Relaxed point defects in ZnLi4Ge2Te3S4 (Cc)

Each is one defect in a periodic cell, named by the atoms that it adds and removes. Nearby atoms may have rearranged, and its site needn't be the most stable one. Unless it was free, the lattice is the bulk crystal's, which may come from another functional.

S in place of one Li atom (Ge8Li15S17Te12Zn4, charge -2, atomic moments summing to 0.6 μB), loosely relaxed in r2SCAN+rVV10:
56
Lattice="-8.9045 3.538 -0.0103 0.4029 0 -10.4773 -8.9045 -10.6139 -0.0103" pbc="T T T"
Zn -8.401 -9.637 -10.368
Zn -8.604 -2.578 -10.358
S -5.309 1.493 -10.319
S -5.33 -5.837 -10.188
Li -5.204 -0.915 -9.942
S -10.27 -8.528 -9.58
Li -13.662 -4.552 -9.598
S -10.355 -1.348 -9.511
S -6.722 -2.654 -9.001
S -15.466 -6.021 -8.936
Li -10.323 -6.231 -8.782
Ge -14.818 -8.121 -8.436
Ge -6.059 -4.707 -8.437
S -11.844 -4.501 -8.007
S -2.141 -1.501 -7.96
S -4.161 -0.811 -7.828
Ge -11.063 -2.46 -7.74
Ge -2.114 0.856 -7.719
Te -7.874 1.128 -7.463
Te -7.938 -6.049 -7.292
Li -6.762 -1.388 -6.928
Li -15.813 -5.016 -6.802
Te -12.952 -7.854 -6.676
Te -4.109 -4.585 -6.647
Li -12.346 -5.326 -5.851
Te -9.255 -2.188 -5.903
Li -3.402 -1.959 -5.877
Te -9.253 -9.251 -5.756
Zn -8.618 -4.615 -5.152
Zn -8.595 2.448 -5.237
S -14.433 -4.742 -4.89
S -5.555 -1.382 -4.856
Li -4.932 0.975 -4.529
Li -4.985 -6.037 -4.296
S -10.542 -5.709 -4.303
S -10.5 1.332 -4.307
S -6.743 2.499 -3.754
Li -10.327 -1.031 -3.654
Li -10.413 -8.109 -3.629
S -6.82 -4.573 -3.621
Ge -15.152 -5.991 -3.225
Ge -6.241 -2.46 -3.084
S -12.006 -2.545 -2.781
S -3.159 0.937 -2.841
Ge -11.302 -4.614 -2.499
Ge -2.303 -1.065 -2.497
Te -8.151 -8.236 -2.04
Te -8.145 -1.124 -1.957
Li -7.221 -5.714 -1.556
Li -7.24 1.495 -1.643
Te -13.179 -6.094 -1.468
Te -4.24 -2.531 -1.388
Li -12.419 -8.781 -0.67
Te -9.632 -5 -0.562
Li -12.514 -1.647 -0.607
Te -9.597 2.099 -0.551

S in place of one Zn atom (Ge8Li16S17Te12Zn3, charge +2), loosely relaxed in r2SCAN+rVV10:
56
Lattice="-8.9045 3.538 -0.0103 0.4029 0 -10.4773 -8.9045 -10.6139 -0.0103" pbc="T T T"
S -8.511 -9.427 -10.413
Zn -8.48 -2.502 -10.333
S -5.356 -5.768 -10.212
S -5.397 1.134 -10.169
Li -13.614 -4.441 -9.64
S -10.621 -8.41 -9.54
S -10.364 -1.34 -9.537
Li -4.807 -1.073 -9.536
S -15.292 -6.163 -9.001
S -6.616 -2.547 -8.933
Li -10.184 0.997 -8.79
Li -10.319 -6.027 -8.734
Ge -6.05 -4.655 -8.443
Ge -6.008 2.309 -8.429
S -11.925 -4.447 -7.968
S -2.963 -1.027 -7.994
Ge -11.113 -2.422 -7.716
Ge -2.238 1 -7.679
Te -7.947 -5.98 -7.305
Te -7.904 1.048 -7.263
Li -6.953 -8.509 -6.938
Li -6.956 -1.503 -6.818
Te -12.968 -8.008 -6.694
Te -4.122 -4.523 -6.654
Te -9.331 -9.283 -5.907
Li -12.357 -5.225 -5.763
Te -9.38 -2.157 -5.847
Li -3.427 -1.929 -5.831
Zn -8.631 -4.566 -5.156
Zn -8.656 2.456 -5.161
S -14.615 -4.811 -4.892
S -5.55 -1.305 -4.911
Li -5.05 -6.055 -4.367
Li -5.028 0.977 -4.449
S -10.525 -5.698 -4.276
S -10.535 1.363 -4.241
Li -10.58 -8.067 -3.774
S -6.809 2.481 -3.694
S -6.818 -4.51 -3.647
Li -10.502 -1.052 -3.634
Ge -15.096 -6.076 -3.179
Ge -6.272 -2.394 -3.157
S -12.126 -2.593 -2.804
S -3.235 1.027 -2.828
Ge -2.5 -1.002 -2.556
Ge -11.285 -4.588 -2.479
Te -8.249 -8.234 -2.102
Te -8.244 -1.134 -2.034
Li -7.124 1.316 -1.625
Li -7.248 -5.557 -1.535
Te -13.211 -6.066 -1.418
Te -4.282 -2.505 -1.374
Li -12.716 -8.758 -0.702
Li -12.524 -1.686 -0.639
Te -9.512 2.372 -0.622
Te -9.648 -4.935 -0.51

S in place of one Zn atom (Ge8Li16S17Te12Zn3, charge +1, atomic moments summing to 0.7 μB), relaxed in r2SCAN+rVV10:
56
Lattice="-8.9045 3.538 -0.0103 0.4029 0 -10.4773 -8.9045 -10.6139 -0.0103" pbc="T T T"
Zn -8.466 -2.494 -10.345
S -5.359 -5.804 -10.184
S -5.423 1.238 -10.091
Li -13.684 -4.514 -9.558
S -10.33 -1.313 -9.516
Li -4.843 -1.001 -9.541
S -10.715 -8.278 -9.373
S -6.606 -2.564 -8.926
S -15.33 -6.085 -8.801
Li -10.252 -6.003 -8.751
Li -10.152 1.087 -8.841
Ge -6.042 -4.674 -8.419
Ge -6.022 2.438 -8.339
S -11.864 -4.442 -8.022
S -2.967 -1.002 -8.046
Ge -11.185 -9.571 -7.664
Ge -11.078 -2.425 -7.705
Te -7.936 -5.988 -7.274
Te -7.933 1.08 -7.267
Li -7.013 -8.523 -6.822
Li -6.975 -1.447 -6.837
Te -4.099 -4.535 -6.649
Te -13.043 -8.157 -6.503
Li -12.297 -5.428 -5.906
Li -3.43 -1.92 -5.902
Te -9.395 -9.292 -5.828
Te -9.351 -2.171 -5.819
Zn -8.68 2.446 -5.158
Zn -8.63 -4.587 -5.138
S -14.435 -4.823 -4.985
S -5.555 -1.376 -4.917
Li -4.992 -6.075 -4.368
Li -5.101 0.882 -4.35
S -10.538 -5.691 -4.275
S -1.677 -2.193 -4.267
Li -10.737 -8.065 -3.81
S -6.815 2.493 -3.699
S -6.815 -4.562 -3.63
Li -10.471 -1.047 -3.61
Ge -15.016 -6.058 -3.286
Ge -6.255 -2.45 -3.145
S -12.105 -2.579 -2.763
S -3.298 0.985 -2.757
Ge -2.525 -1.046 -2.559
Ge -11.303 -4.598 -2.473
Te -8.198 -8.217 -2.444
Te -8.182 -1.12 -2.035
Li -7.072 1.366 -1.592
Li -7.236 -5.65 -1.534
Te -13.217 -6.079 -1.415
Te -4.294 -2.537 -1.358
Te -9.493 2.481 -0.756
Li -12.666 -8.787 -0.571
Li -12.518 -1.707 -0.586
Te -9.619 -4.923 -0.548
S -8.946 -9.323 -0.415

S in place of one Ge atom (Ge7Li16S17Te12Zn4, charge +2), loosely relaxed in r2SCAN+rVV10:
56
Lattice="-8.9045 3.538 -0.0103 0.4029 0 -10.4773 -8.9045 -10.6139 -0.0103" pbc="T T T"
Zn -8.261 -9.32 -10.307
S -5.416 -5.809 -10.196
Zn -8.606 -2.288 -10.236
S -5.266 1.276 -10.157
S -10.317 -8.593 -9.588
Li -13.665 -4.511 -9.606
Li -4.839 -0.998 -9.596
S -10.539 -1.341 -9.379
Li -10.241 -6.079 -8.958
S -6.631 -2.521 -8.977
S -15.397 -6.113 -8.928
Li -10.272 0.893 -8.561
Ge -6.118 -4.655 -8.466
Ge -5.956 2.38 -8.398
S -2.995 -1.006 -8.051
S -11.884 -4.546 -7.99
Ge -11.059 -9.619 -7.723
Ge -11.212 -2.505 -7.614
Te -8.002 -5.963 -7.301
Te -7.841 1.039 -7.274
Li -6.948 -8.472 -6.875
Li -7.048 -1.549 -6.853
Te -12.92 -8.115 -6.653
Te -4.229 -4.57 -6.621
Te -9.312 -9.29 -5.879
Li -3.493 -1.966 -5.947
Li -12.297 -5.46 -5.847
Te -9.436 -2.125 -5.769
Zn -8.735 -4.553 -5.205
Zn -8.59 2.471 -5.177
S -14.442 -4.862 -4.982
S -5.651 -1.425 -4.816
S -10.564 1.35 -4.456
Li -13.891 -2.617 -4.426
Li -5.058 1.003 -4.357
S -10.522 -5.7 -4.254
S -6.758 -4.45 -3.77
Li -10.453 -8.094 -3.699
S -6.802 2.549 -3.663
Li -10.606 -0.953 -3.589
Ge -15.098 -5.956 -3.211
S -6.346 -2.505 -3.237
S -12.168 -2.562 -2.786
S -3.171 0.953 -2.837
Ge -2.493 -1.107 -2.717
Ge -11.307 -4.557 -2.492
Te -8.169 -8.219 -2.124
Te -8.609 -0.482 -1.713
Li -7.219 -5.653 -1.617
Te -4.327 -2.553 -1.548
Li -7.024 1.719 -1.494
Te -13.166 -6.067 -1.431
Li -12.503 -8.75 -0.679
Te -9.539 -4.699 -0.632
Li -12.574 -1.782 -0.583
Te -9.828 1.839 -0.65

S in place of one Ge atom (Ge7Li16S17Te12Zn4, charge +1, atomic moments summing to 0.6 μB), loosely relaxed in r2SCAN+rVV10:
56
Lattice="-8.9045 3.538 -0.0103 0.4029 0 -10.4773 -8.9045 -10.6139 -0.0103" pbc="T T T"
Zn -8.251 -9.505 -10.357
Zn -8.56 -2.28 -10.295
S -5.397 -5.789 -10.201
S -5.245 1.264 -10.094
S -10.272 -8.645 -9.58
Li -13.669 -4.494 -9.623
Li -4.786 -1.02 -9.565
S -10.489 -1.343 -9.41
Li -10.243 -6.097 -9.016
S -6.636 -2.517 -8.97
S -15.391 -6.103 -8.919
Li -10.265 0.96 -8.744
Ge -6.128 -4.651 -8.469
Ge -5.972 2.392 -8.36
S -11.872 -4.542 -8.03
S -2.978 -1.027 -7.965
Ge -11.046 -9.633 -7.706
Ge -11.2 -2.494 -7.646
Te -8.028 -5.991 -7.37
Te -7.912 1.088 -7.282
Li -6.967 -8.472 -6.87
Li -7.133 -1.49 -6.892
Te -4.221 -4.575 -6.654
Te -12.927 -8.131 -6.621
Li -12.333 -5.451 -5.887
Te -9.315 -9.288 -5.845
Te -9.472 -2.17 -5.772
Li -3.513 -1.966 -5.848
Zn -8.792 -4.616 -5.256
Zn -8.65 2.454 -5.128
S -14.452 -4.819 -4.981
S -5.744 -1.435 -4.926
Li -5.027 -6.094 -4.407
S -10.588 -5.737 -4.277
S -1.69 -2.177 -4.335
Li -5.042 0.9 -4.321
S -6.879 -4.467 -3.856
S -6.767 2.559 -3.711
Li -10.464 -8.127 -3.647
Li -10.581 -0.943 -3.545
S -6.558 -2.487 -3.368
Ge -15.113 -5.941 -3.224
S -12.184 -2.552 -2.793
S -3.164 0.915 -2.774
Ge -11.319 -4.548 -2.516
Ge -2.482 -1.157 -2.517
Te -8.16 -8.191 -2.071
Li -7.17 -5.596 -1.656
Te -8.512 -0.444 -1.735
Li -6.86 1.702 -1.536
Te -13.177 -6.071 -1.432
Te -4.298 -2.535 -1.317
Te -9.518 -4.707 -0.67
Li -12.486 -8.764 -0.643
Li -12.566 -1.65 -0.614
Te -9.54 1.931 -0.627

Te in place of one Li atom (Ge8Li15S16Te13Zn4, charge +1), loosely relaxed in r2SCAN+rVV10:
56
Lattice="-8.9045 3.538 -0.0103 0.4029 0 -10.4773 -8.9045 -10.6139 -0.0103" pbc="T T T"
Zn -8.423 -9.545 -10.2
S -5.376 -5.78 -10.236
S -5.298 1.417 -10.188
S -10.38 -1.707 -9.707
Li -4.901 -0.894 -9.733
Li -13.693 -4.489 -9.646
S -10.338 -8.424 -9.446
S -6.569 -2.511 -8.977
S -15.42 -6.011 -8.9
Li -10.274 -6.053 -8.77
Te -2.239 -2.777 -8.753
Ge -6.041 -4.629 -8.492
Ge -14.842 -8.12 -8.384
S -11.982 -4.569 -7.934
Ge -11.055 -2.614 -7.759
S -3.365 -0.649 -7.806
Ge -11.049 -9.393 -7.577
Te -7.921 1.243 -7.389
Te -7.88 -5.973 -7.303
Li -7.024 -1.288 -6.958
Li -6.939 -8.496 -6.813
Te -3.976 -4.404 -6.834
Te -12.95 -7.964 -6.548
Te -9.33 -2.201 -5.914
Te -9.289 -9.248 -5.731
Li -12.326 -5.372 -5.734
Li -3.386 -1.682 -5.635
Zn -8.648 -4.62 -5.156
Zn -8.593 2.441 -5.118
S -5.618 -1.317 -5.035
S -14.509 -4.935 -4.872
S -10.509 -5.745 -4.266
Li -5.067 0.945 -4.323
Li -5.11 -6.219 -4.248
S -10.496 1.357 -4.197
S -6.81 -4.571 -3.72
Li -10.471 -1.052 -3.708
Li -10.468 -8.11 -3.554
S -6.853 2.445 -3.545
Ge -6.285 -2.435 -3.274
Ge -15.171 -6.055 -3.097
S -12.079 -2.607 -2.882
S -3.194 0.919 -2.754
Ge -11.293 -4.624 -2.492
Ge -2.44 -1.109 -2.399
Te -8.213 -1.155 -2.13
Te -8.204 -8.304 -1.972
Li -7.248 -5.719 -1.635
Te -4.411 -2.552 -1.471
Te -13.168 -6.088 -1.396
Li -7.289 1.337 -1.449
Li -12.619 -1.68 -0.771
Li -12.468 -8.728 -0.617
Te -9.601 -4.989 -0.57
Te -9.768 2.103 -0.296
Zn -8.715 -2.602 -0.011

Te in place of one Li atom (Ge8Li15S16Te13Zn4, charge +3), loosely relaxed in r2SCAN+rVV10:
56
Lattice="-8.9045 3.538 -0.0103 0.4029 0 -10.4773 -8.9045 -10.6139 -0.0103" pbc="T T T"
S -5.328 -5.814 -10.285
Zn -8.497 -9.345 -10.208
S -5.38 1.307 -10.137
Li -13.723 -4.524 -9.652
S -10.241 -1.69 -9.678
Li -4.854 -0.96 -9.644
S -10.428 -8.307 -9.441
S -6.542 -2.549 -9.01
S -15.537 -6.027 -8.879
Li -10.212 -5.957 -8.765
Te -10.478 0.862 -8.771
Ge -5.967 -4.662 -8.539
Ge -6.061 2.495 -8.446
S -11.975 -4.552 -7.979
S -3.107 -0.732 -7.88
Ge -11.06 -2.601 -7.73
Ge -11.131 -9.314 -7.602
Te -7.821 -5.946 -7.323
Te -7.966 1.055 -7.198
Te -3.923 -4.367 -6.869
Li -6.975 -1.67 -6.866
Li -6.98 -8.472 -6.793
Te -13.177 -8.076 -6.532
Te -9.367 -2.231 -5.861
Te -9.383 -9.19 -5.775
Li -12.382 -5.389 -5.781
Li -3.426 -1.712 -5.68
Zn -8.626 -4.655 -5.146
Zn -8.792 2.57 -4.954
S -14.542 -4.884 -4.894
S -5.613 -1.28 -4.944
Li -5.042 -6.149 -4.383
S -10.531 -5.757 -4.322
Li -5.11 0.952 -4.225
S -1.691 -2.187 -4.133
S -6.77 -4.567 -3.719
Li -10.498 -1.069 -3.666
S -6.908 2.498 -3.614
Li -10.554 -8.082 -3.55
Ge -6.308 -2.455 -3.22
Ge -15.195 -6 -3.128
S -12.097 -2.618 -2.89
S -3.267 0.953 -2.672
Ge -11.302 -4.63 -2.542
Ge -2.561 -1.082 -2.393
Te -8.209 -1.138 -2.112
Te -8.26 -8.274 -2.013
Li -7.216 -5.728 -1.659
Li -7.155 1.289 -1.56
Te -13.216 -6.078 -1.431
Te -4.361 -2.61 -1.357
Li -12.526 -1.777 -0.748
Li -12.574 -8.661 -0.559
Te -9.602 -5.011 -0.612
Te -9.574 2.277 -0.483
Zn -8.658 -2.674 -0.062

Te in place of one Li atom (Ge8Li15S16Te13Zn4, charge -1), loosely relaxed in r2SCAN+rVV10:
56
Lattice="-8.9045 3.538 -0.0103 0.4029 0 -10.4773 -8.9045 -10.6139 -0.0103" pbc="T T T"
Zn -8.41 -9.522 -10.416
Zn -8.607 -2.651 -10.2
S -5.334 1.284 -10.229
S -5.325 -5.814 -10.102
S -10.256 -8.355 -9.56
Li -13.683 -4.56 -9.606
S -10.46 -1.516 -9.468
Li -4.878 -0.939 -9.429
S -15.483 -6.069 -8.968
S -6.644 -2.598 -8.996
Li -10.167 0.828 -8.91
Li -10.209 -6.071 -8.737
Ge -6.014 2.428 -8.475
Ge -5.963 -4.623 -8.349
S -2.745 -0.911 -8.265
S -11.951 -4.674 -7.967
Ge -10.97 -9.497 -7.786
Ge -11.285 -2.591 -7.649
Te -7.944 1.151 -7.346
Te -7.86 -5.981 -7.236
Li -7.055 -1.399 -6.955
Li -6.899 -8.513 -6.845
Te -12.903 -7.991 -6.799
Te -3.964 -4.3 -6.667
Te -4.489 -1.078 -6.171
Te -9.4 -2.236 -5.893
Te -9.299 -9.272 -5.847
Li -12.3 -5.438 -5.791
Zn -8.629 -4.585 -5.102
Zn -8.609 2.438 -5.122
S -14.406 -4.792 -4.94
S -6.415 -0.814 -4.514
Li -4.975 -5.983 -4.42
Li -4.855 1.094 -4.422
S -10.444 1.305 -4.285
S -10.527 -5.716 -4.246
S -6.723 2.574 -3.713
Li -10.377 -8.085 -3.635
S -6.792 -4.474 -3.639
Li -10.419 -1.057 -3.643
Ge -15.119 -5.931 -3.197
Ge -6.454 -2.366 -2.939
S -12.097 -2.584 -2.77
S -3.095 0.985 -2.803
Ge -2.327 -1.069 -2.561
Ge -11.31 -4.611 -2.452
Te -8.101 -8.123 -2.071
Te -8.394 -1.18 -1.767
Li -7.204 1.328 -1.673
Li -7.128 -5.599 -1.535
Te -13.19 -6.096 -1.422
Te -4.293 -2.434 -1.417
Li -12.468 -8.8 -0.622
Te -9.604 -5.03 -0.556
Li -12.576 -1.612 -0.636
Te -9.547 2.224 -0.619

Te in place of one Li atom (Ge8Li15S16Te13Zn4, charge -3), loosely relaxed in r2SCAN+rVV10:
56
Lattice="-8.9045 3.538 -0.0103 0.4029 0 -10.4773 -8.9045 -10.6139 -0.0103" pbc="T T T"
Zn -8.299 -9.372 -10.361
Zn -8.605 -2.515 -10.251
S -5.232 1.218 -10.26
S -5.268 -5.714 -10.178
Li -13.651 -4.474 -9.667
Li -4.66 -1.074 -9.65
S -10.256 -8.365 -9.518
S -10.479 -1.479 -9.385
Li -10.151 0.964 -9.123
S -6.631 -2.507 -8.999
S -15.345 -6.065 -8.939
Li -10.26 -6.042 -8.866
Ge -5.936 2.373 -8.509
Ge -6.001 -4.579 -8.426
S -2.759 -0.987 -8.126
S -11.955 -4.648 -8.004
Ge -10.97 -9.587 -7.767
Ge -11.306 -2.563 -7.61
Te -7.93 -5.986 -7.419
Te -7.918 1.178 -7.387
Li -6.876 -8.468 -6.889
Li -7.124 -1.384 -6.864
Te -12.896 -8.12 -6.744
Te -4.098 -4.388 -6.588
Te -9.23 -9.245 -5.884
Li -12.346 -5.528 -5.881
Te -9.5 -2.241 -5.794
Te -4.748 -1.282 -5.731
Zn -8.704 -4.667 -5.191
Zn -8.471 2.468 -5.153
S -14.411 -4.855 -4.972
Li -5.132 -6.059 -4.447
S -10.338 1.446 -4.356
S -10.618 -5.76 -4.293
Li -4.843 0.922 -4.176
S -6.582 -0.901 -4.103
S -6.896 -4.586 -3.853
Li -10.799 -0.896 -3.707
S -6.652 2.554 -3.681
Li -10.255 -8.072 -3.641
Ge -15.09 -5.944 -3.181
S -12.28 -2.657 -2.787
S -2.908 1.026 -2.776
Ge -11.336 -4.616 -2.491
Ge -6.743 -2.612 -2.467
Ge -2.109 -1.042 -2.501
Te -7.997 -8.018 -2.061
Te -8.877 -1.036 -1.851
Li -7.054 -5.459 -1.656
Li -7.15 1.124 -1.713
Te -4.065 -2.422 -1.565
Te -13.162 -6.123 -1.396
Li -12.462 -1.465 -0.68
Li -12.384 -8.824 -0.641
Te -9.574 -4.95 -0.621
Te -9.254 2.403 -0.602

Te in place of one Li atom (Ge8Li15S16Te13Zn4, charge +2, atomic moments summing to 0.6 μB), loosely relaxed in r2SCAN+rVV10:
56
Lattice="-8.9045 3.538 -0.0103 0.4029 0 -10.4773 -8.9045 -10.6139 -0.0103" pbc="T T T"
S -5.348 -5.817 -10.253
Zn -8.467 -9.431 -10.225
S -5.363 1.366 -10.142
S -10.297 -1.705 -9.703
Li -4.89 -0.915 -9.684
Li -13.718 -4.529 -9.628
S -10.386 -8.359 -9.444
S -6.55 -2.539 -9
S -15.509 -6.025 -8.873
Li -10.225 -5.998 -8.774
Te -1.952 -2.717 -8.84
Ge -5.986 -4.65 -8.511
Ge -6.028 2.491 -8.385
S -11.96 -4.558 -7.961
S -3.236 -0.69 -7.853
Ge -11.044 -2.601 -7.749
Ge -11.11 -9.338 -7.594
Te -7.839 -5.962 -7.309
Te -7.929 1.119 -7.231
Te -3.922 -4.384 -6.853
Li -6.988 -1.504 -6.909
Li -6.982 -8.492 -6.785
Te -13.074 -8.006 -6.519
Te -9.347 -2.224 -5.893
Te -9.368 -9.221 -5.758
Li -12.35 -5.382 -5.765
Li -3.387 -1.701 -5.672
Zn -8.631 -4.643 -5.146
S -5.589 -1.298 -4.99
Zn -8.698 2.511 -5.032
S -14.52 -4.912 -4.886
Li -5.064 -6.181 -4.34
S -10.52 -5.757 -4.297
Li -5.096 0.956 -4.275
S -10.553 1.358 -4.157
S -6.774 -4.567 -3.723
Li -10.481 -1.058 -3.689
S -6.883 2.48 -3.572
Li -10.533 -8.1 -3.542
Ge -6.279 -2.445 -3.252
Ge -15.182 -6.021 -3.112
S -12.083 -2.612 -2.894
S -3.256 0.941 -2.689
Ge -11.294 -4.626 -2.523
Ge -2.518 -1.09 -2.391
Te -8.202 -1.139 -2.128
Te -8.229 -8.261 -2.004
Li -7.213 -5.717 -1.651
Li -7.211 1.313 -1.509
Te -13.193 -6.075 -1.413
Te -4.389 -2.594 -1.411
Li -12.566 -1.76 -0.758
Li -12.546 -8.682 -0.565
Te -9.59 -4.996 -0.598
Te -9.654 2.189 -0.405
Zn -8.673 -2.636 -0.05

Te in place of one Li atom (Ge8Li15S16Te13Zn4, charge -2, atomic moments summing to 0.6 μB), loosely relaxed in r2SCAN+rVV10:
56
Lattice="-8.9045 3.538 -0.0103 0.4029 0 -10.4773 -8.9045 -10.6139 -0.0103" pbc="T T T"
Zn -8.34 -9.471 -10.372
Zn -8.619 -2.588 -10.235
S -5.269 1.254 -10.231
S -5.311 -5.767 -10.131
Li -13.666 -4.515 -9.631
S -10.247 -8.368 -9.542
Li -4.784 -1.012 -9.543
S -10.485 -1.509 -9.433
S -6.656 -2.556 -9.009
Li -10.151 0.874 -8.987
S -15.403 -6.061 -8.944
Li -10.239 -6.072 -8.781
Ge -5.968 2.408 -8.485
Ge -5.988 -4.594 -8.378
S -2.75 -0.943 -8.202
S -11.963 -4.673 -7.977
Ge -10.963 -9.533 -7.775
Ge -11.315 -2.584 -7.634
Te -7.931 1.176 -7.361
Te -7.888 -5.993 -7.313
Li -6.875 -8.493 -6.857
Li -7.092 -1.382 -6.928
Te -12.89 -8.036 -6.769
Te -4.025 -4.328 -6.637
Te -4.579 -1.139 -6.034
Te -9.261 -9.256 -5.859
Te -9.443 -2.251 -5.869
Li -12.325 -5.475 -5.821
Zn -8.682 -4.637 -5.149
Zn -8.542 2.453 -5.121
S -14.406 -4.812 -4.937
Li -5.038 -6.005 -4.419
S -6.498 -0.857 -4.419
S -10.577 -5.74 -4.258
Li -4.842 1.014 -4.333
S -10.378 1.37 -4.304
S -6.88 -4.562 -3.735
Li -10.562 -0.993 -3.686
S -6.682 2.566 -3.687
Li -10.325 -8.085 -3.64
Ge -15.102 -5.936 -3.177
S -12.162 -2.607 -2.771
Ge -6.596 -2.454 -2.802
S -3.003 1.001 -2.798
Ge -11.325 -4.612 -2.46
Ge -2.22 -1.063 -2.509
Te -8.067 -8.097 -2.058
Te -8.628 -1.089 -1.799
Li -7.162 1.259 -1.665
Li -7.118 -5.567 -1.578
Te -4.197 -2.418 -1.494
Te -13.182 -6.103 -1.401
Li -12.554 -1.524 -0.654
Li -12.421 -8.815 -0.64
Te -9.6 -5 -0.571
Te -9.398 2.303 -0.581

Te in place of one Zn atom (Ge8Li16S16Te13Zn3, charge +4), loosely relaxed in r2SCAN+rVV10:
56
Lattice="-8.9045 3.538 -0.0103 0.4029 0 -10.4773 -8.9045 -10.6139 -0.0103" pbc="T T T"
Zn -8.553 -2.556 -10.368
S -5.349 -5.875 -10.267
Te -8.475 -9.085 -10.048
Li -13.174 -4.412 -9.976
S -5.669 0.918 -9.88
S -11.006 -8.355 -9.626
S -10.434 -1.406 -9.551
Li -4.832 -1.236 -9.439
S -14.906 -6.151 -9.268
S -6.664 -2.681 -9.01
Li -10.44 0.9 -8.857
Li -10.482 -6.043 -8.736
Ge -6.065 -4.766 -8.52
Ge -5.859 2.436 -8.348
S -12.068 -4.45 -7.895
S -3.058 -1.081 -7.894
Ge -2.375 0.978 -7.774
Ge -11.186 -2.424 -7.7
Te -7.986 -6.092 -7.363
Li -14.704 -4.459 -7.428
Te -8.229 1.889 -7.199
Li -6.903 -1.836 -6.832
Te -4.212 -4.546 -6.658
Te -8.869 -9.616 -6.635
Te -12.954 -8.115 -6.474
Te -9.38 -2.112 -5.902
Li -12.325 -5.256 -5.67
Li -3.556 -1.896 -5.727
Zn -8.603 -4.537 -5.217
S -14.638 -4.893 -5.012
S -5.684 -1.194 -4.929
Zn -8.595 2.225 -4.585
Li -5.095 -6.132 -4.365
S -10.423 -5.73 -4.355
Li -5.04 0.966 -4.289
S -1.727 -2.138 -4.138
S -6.81 -4.458 -3.705
Li -10.458 -8.019 -3.614
Li -10.516 -1.094 -3.646
S -6.736 2.462 -3.394
Ge -15.058 -5.999 -3.184
Ge -6.342 -2.339 -3.182
S -12.115 -2.677 -2.863
S -3.161 1.066 -2.822
Ge -11.205 -4.638 -2.552
Ge -2.531 -0.964 -2.411
Te -8.104 -8.072 -2.19
Te -8.305 -1.136 -2.024
Te -13.073 -6.172 -1.554
Li -7.227 -5.435 -1.57
Te -4.385 -2.44 -1.366
Li -7.303 1.331 -1.363
Li -12.553 -1.619 -0.748
Li -4.171 1.636 -0.739
Te -9.678 -5.003 -0.512
Te -9.618 2.467 -0.464

Te in place of one Zn atom (Ge8Li16S16Te13Zn3, charge +2), relaxed in r2SCAN+rVV10:
56
Lattice="-8.9045 3.538 -0.0103 0.4029 0 -10.4773 -8.9045 -10.6139 -0.0103" pbc="T T T"
Zn -8.469 -2.503 -10.358
S -5.334 -5.775 -10.238
Te -8.478 -9.158 -10.149
S -5.469 1.068 -10.123
Li -13.496 -4.425 -9.715
S -10.931 -8.289 -9.472
S -10.353 -1.352 -9.541
Li -4.806 -1.115 -9.527
S -15.09 -6.195 -8.986
S -6.617 -2.568 -8.943
Li -10.322 -5.995 -8.764
Li -10.27 0.985 -8.77
Ge -6.027 -4.668 -8.463
Ge -6.011 2.242 -8.364
S -11.914 -4.454 -7.977
S -3.014 -1.012 -7.954
Ge -11.094 -2.435 -7.719
Ge -2.355 1.037 -7.628
Te -7.924 -6.013 -7.356
Te -7.983 1.059 -7.249
Li -15.737 -4.966 -6.988
Li -6.949 -1.474 -6.842
Te -4.104 -4.526 -6.669
Te -13.089 -8.133 -6.509
Te -9.284 -9.265 -6.014
Te -9.35 -2.182 -5.855
Li -12.338 -5.365 -5.832
Li -3.424 -1.923 -5.795
Zn -8.621 -4.598 -5.181
Zn -8.672 2.492 -5.14
S -14.536 -4.831 -4.954
S -5.553 -1.303 -4.917
Li -5.012 -6.08 -4.396
S -10.511 -5.72 -4.315
Li -5.111 0.945 -4.306
S -10.523 1.38 -4.205
Li -10.501 -8.095 -3.824
S -6.794 -4.526 -3.69
Li -10.482 -1.06 -3.647
S -6.871 2.507 -3.628
Ge -15.078 -6.045 -3.224
Ge -6.267 -2.414 -3.178
S -12.103 -2.608 -2.818
S -3.187 1.046 -2.834
Ge -11.269 -4.609 -2.521
Ge -2.502 -0.994 -2.523
Te -8.155 -8.1 -2.259
Te -8.226 -1.146 -2.058
Li -7.207 -5.518 -1.569
Li -7.228 1.356 -1.552
Te -13.185 -6.083 -1.461
Te -4.296 -2.504 -1.382
Li -12.838 -8.802 -0.737
Li -12.5 -1.676 -0.662
Te -9.634 -4.942 -0.552
Te -9.583 2.392 -0.532
